Relaxed surfaces of GeCu3 (Pm-3m)

Miller indices refer to the conventional cell with roughly a = 3.7 Å. A slab's termination, or an adsorbate's site, needn't be the most stable one. Unless it was free, the lattice is the bulk crystal's, which may come from another functional.

A (111) slab (21 Cu and 7 Ge atoms), relaxed in r2SCAN:
28
Lattice="5.194 0 0 2.597 4.4981 0 0 0 26.8627" pbc="T T F"
Ge 0 0 6.902
Cu 2.597 0.013 7.087
Cu 1.31 2.242 7.087
Cu 3.884 2.242 7.087
Ge 5.194 2.999 9.145
Cu 1.282 0.74 9.183
Cu 3.912 0.74 9.183
Cu 2.597 3.018 9.183
Ge 2.597 1.499 11.276
Cu 5.194 1.501 11.308
Cu 3.897 3.747 11.308
Cu 6.491 3.747 11.308
Ge 0 0 13.431
Cu 2.597 0 13.431
Cu 1.299 2.249 13.431
Cu 3.896 2.249 13.431
Cu 1.3 0.751 15.554
Cu 3.894 0.751 15.554
Cu 2.597 2.997 15.554
Ge 5.194 2.999 15.586
Ge 2.597 1.499 17.717
Cu 5.194 1.48 17.679
Cu 3.879 3.758 17.679
Cu 6.509 3.758 17.679
Cu 3.907 2.256 19.776
Cu 6.481 2.256 19.776
Cu 5.194 4.485 19.776
Ge 0 0 19.961

A (110) slab (36 Cu and 12 Ge atoms), relaxed in r2SCAN:
48
Lattice="5.194 0 0 0 7.3454 0 0 0 29.722" pbc="T T F"
Ge 0 0 7.201
Cu 2.597 0 7.233
Cu 1.263 1.796 8.412
Cu 3.931 1.796 8.412
Cu 1.263 5.549 8.412
Cu 3.931 5.549 8.412
Ge 2.597 3.673 9.336
Cu 0 3.673 9.574
Ge 2.597 0 9.697
Cu 0 0 9.818
Cu 1.308 1.887 10.973
Cu 3.886 1.887 10.973
Cu 1.308 5.459 10.973
Cu 3.886 5.459 10.973
Cu 2.597 3.673 12.191
Ge 0 0 12.285
Cu 2.597 0 12.273
Ge 0 3.673 12.264
Cu 1.305 1.841 13.563
Cu 3.89 1.841 13.563
Cu 1.305 5.504 13.563
Cu 3.89 5.504 13.563
Ge 2.597 3.673 14.824
Cu 0 0 14.851
Ge 2.597 0 14.898
Cu 0 3.673 14.871
Cu 1.305 1.832 16.159
Cu 3.89 1.832 16.159
Cu 1.305 5.514 16.159
Cu 3.89 5.514 16.159
Ge 0 3.673 17.437
Cu 2.597 3.673 17.449
Ge 0 0 17.458
Cu 2.597 0 17.531
Cu 1.308 1.786 18.749
Cu 3.886 1.786 18.749
Cu 1.308 5.56 18.749
Cu 3.886 5.56 18.749
Cu 0 3.673 19.904
Ge 2.597 3.673 20.025
Cu 0 0 20.148
Ge 2.597 0 20.386
Cu 1.263 1.876 21.31
Cu 3.931 1.876 21.31
Cu 1.263 5.469 21.31
Cu 3.931 5.469 21.31
Ge 0 3.673 22.521
Cu 2.597 3.673 22.489

A (221) slab (54 Cu and 18 Ge atoms), relaxed in r2SCAN:
72
Lattice="5.194 0 0 0 15.582 0 0 0 25.1582" pbc="T T F"
Cu 1.295 1.037 7.343
Cu 3.899 1.037 7.343
Ge 2.597 14.503 7.514
Ge 0 6.801 7.712
Cu 0 14.581 7.742
Cu 2.597 6.85 7.776
Cu 1.328 12.507 8.333
Cu 3.866 12.507 8.333
Cu 1.27 4.772 8.353
Cu 3.924 4.772 8.353
Ge 2.597 2.716 8.569
Ge 0 10.43 8.741
Cu 0 2.597 8.84
Cu 2.597 10.409 8.906
Cu 1.259 8.276 9.388
Cu 3.935 8.276 9.388
Cu 1.308 0.372 9.644
Cu 3.886 0.372 9.644
Ge 2.597 6.14 10.138
Ge 0 13.792 10.109
Cu 0 6.106 10.221
Cu 2.597 13.859 10.167
Cu 1.307 3.884 10.716
Cu 3.888 3.884 10.716
Cu 1.292 11.673 10.771
Cu 3.902 11.673 10.771
Ge 0 1.729 11.347
Cu 2.597 1.769 11.269
Cu 0 9.519 11.289
Ge 2.597 9.459 11.26
Cu 1.305 7.392 12.007
Cu 3.889 7.392 12.007
Cu 1.305 15.173 12.027
Cu 3.889 15.173 12.027
Ge 0 5.194 12.579
Cu 2.597 5.194 12.579
Cu 0 12.985 12.579
Ge 2.597 12.985 12.579
Cu 1.305 10.797 13.131
Cu 3.889 10.797 13.131
Cu 1.305 2.996 13.151
Cu 3.889 2.996 13.151
Ge 0 8.659 13.811
Cu 0 0.869 13.869
Ge 2.597 0.929 13.899
Cu 2.597 8.619 13.889
Cu 1.307 6.504 14.442
Cu 3.888 6.504 14.442
Cu 1.292 14.297 14.387
Cu 3.902 14.297 14.387
Cu 0 4.282 14.938
Ge 2.597 4.248 15.02
Cu 2.597 12.111 14.992
Ge 0 12.178 15.049
Cu 1.308 10.016 15.514
Cu 3.886 10.016 15.514
Cu 1.259 2.112 15.77
Cu 3.935 2.112 15.77
Cu 0 7.791 16.318
Cu 2.597 15.561 16.252
Ge 0 15.54 16.417
Ge 2.597 7.672 16.589
Cu 1.27 5.616 16.806
Cu 3.924 5.616 16.806
Cu 1.328 13.463 16.826
Cu 3.866 13.463 16.826
Cu 2.597 3.538 17.382
Ge 0 3.587 17.446
Cu 0 11.389 17.416
Ge 2.597 11.467 17.644
Cu 1.295 9.351 17.815
Cu 3.899 9.351 17.815

A (211) slab (42 Cu and 14 Ge atoms), relaxed in r2SCAN:
56
Lattice="5.194 0 0 0 12.7227 0 0 0 24.6357" pbc="T T F"
Cu 1.259 0.387 7.433
Cu 3.935 0.387 7.433
Ge 0 2.467 7.587
Ge 0 8.759 7.827
Cu 2.597 2.422 7.866
Cu 2.597 8.696 8.011
Cu 1.295 10.751 8.547
Cu 3.899 10.751 8.547
Cu 1.287 4.373 8.576
Cu 3.907 4.373 8.576
Ge 2.597 6.4 9.045
Cu 0 6.523 9.171
Ge 2.597 0.007 9.401
Cu 0 0.027 9.515
Cu 1.277 2.141 10.049
Cu 3.917 2.141 10.049
Cu 1.285 8.511 10.098
Cu 3.909 8.511 10.098
Ge 0 4.318 10.733
Cu 2.597 4.24 10.803
Ge 0 10.594 10.847
Cu 2.597 10.608 10.878
Cu 1.318 6.371 11.46
Cu 3.876 6.371 11.46
Cu 1.3 12.711 11.648
Cu 3.894 12.711 11.648
Cu 0 2.12 12.318
Ge 2.597 2.12 12.318
Cu 0 8.482 12.318
Ge 2.597 8.482 12.318
Cu 1.3 4.252 12.988
Cu 3.894 4.252 12.988
Cu 1.318 10.592 13.175
Cu 3.876 10.592 13.175
Cu 2.597 0.001 13.833
Ge 0 6.369 13.788
Cu 2.597 6.355 13.758
Ge 0 12.645 13.902
Cu 1.285 8.453 14.538
Cu 3.909 8.453 14.538
Cu 1.277 2.099 14.587
Cu 3.917 2.099 14.587
Cu 0 4.214 15.12
Ge 2.597 4.234 15.235
Cu 0 10.441 15.465
Ge 2.597 10.563 15.591
Cu 1.295 6.213 16.089
Cu 3.899 6.213 16.089
Cu 1.287 12.591 16.059
Cu 3.907 12.591 16.059
Cu 2.597 8.268 16.624
Cu 2.597 1.819 16.77
Ge 0 8.204 16.808
Ge 0 1.774 17.048
Cu 1.259 3.854 17.203
Cu 3.935 3.854 17.203
